Relaxed structures from a DFT study of gaseous HfCp(OH)2; name: (cyclopentadienyl)dihydroxohafnium

They can include metastable forms and fragments. An ion may have rearranged or come apart. Learned potentials proposed many of the starting structures.

The neutral form of HfCp(OH)2 (5 C, 7 H, 1 Hf and 2 O atoms, doublet), relaxed in ωB97X-D3(BJ):
15
pbc="F F F"
Hf 1.017 0.124 0.448
C -0.775 0.777 -1.192
C -1.302 0.914 0.126
C -1.409 -0.395 0.678
C -0.904 -1.32 -0.268
C -0.519 -0.591 -1.428
H -0.561 1.596 -1.88
H -1.641 1.839 0.59
H -1.772 -0.638 1.677
H -0.842 -2.402 -0.144
H -0.088 -1.017 -2.335
O 1.498 -0.424 2.24
H 1.687 -0.709 3.129
O 2.479 0.922 -0.537
H 3.133 1.325 -1.102

The cation of HfCp(OH)2 (5 C, 7 H, 1 Hf and 2 O atoms, charge +1, singlet), relaxed in ωB97X-D3(BJ):
15
pbc="F F F"
Hf -0.224 0.994 -0.387
C -0.787 -0.937 1.038
C -0.695 -1.425 -0.284
C 0.659 -1.264 -0.72
C 1.407 -0.713 0.353
C 0.509 -0.472 1.427
H -1.69 -0.91 1.652
H -1.513 -1.848 -0.871
H 1.059 -1.564 -1.692
H 2.471 -0.477 0.34
H 0.776 -0.061 2.404
O 1.106 2.279 -0.787
H 1.81 2.904 -0.973
O -1.989 1.61 -0.685
H -2.899 1.884 -0.816

The anion of HfCp(OH)2 (5 C, 7 H, 1 Hf and 2 O atoms, charge -1, singlet), relaxed in ωB97X-D3(BJ):
15
pbc="F F F"
Hf 1.046 0.24 0.477
C -0.837 0.684 -1.245
C -1.328 0.899 0.077
C -1.405 -0.379 0.708
C -0.884 -1.349 -0.183
C -0.546 -0.684 -1.395
H -0.625 1.465 -1.977
H -1.685 1.845 0.485
H -1.715 -0.56 1.738
H -0.772 -2.415 0.009
H -0.088 -1.154 -2.266
O 1.439 0.185 2.43
H 1.925 -0.645 2.597
O 2.413 1.258 -0.563
H 3.062 0.609 -0.893
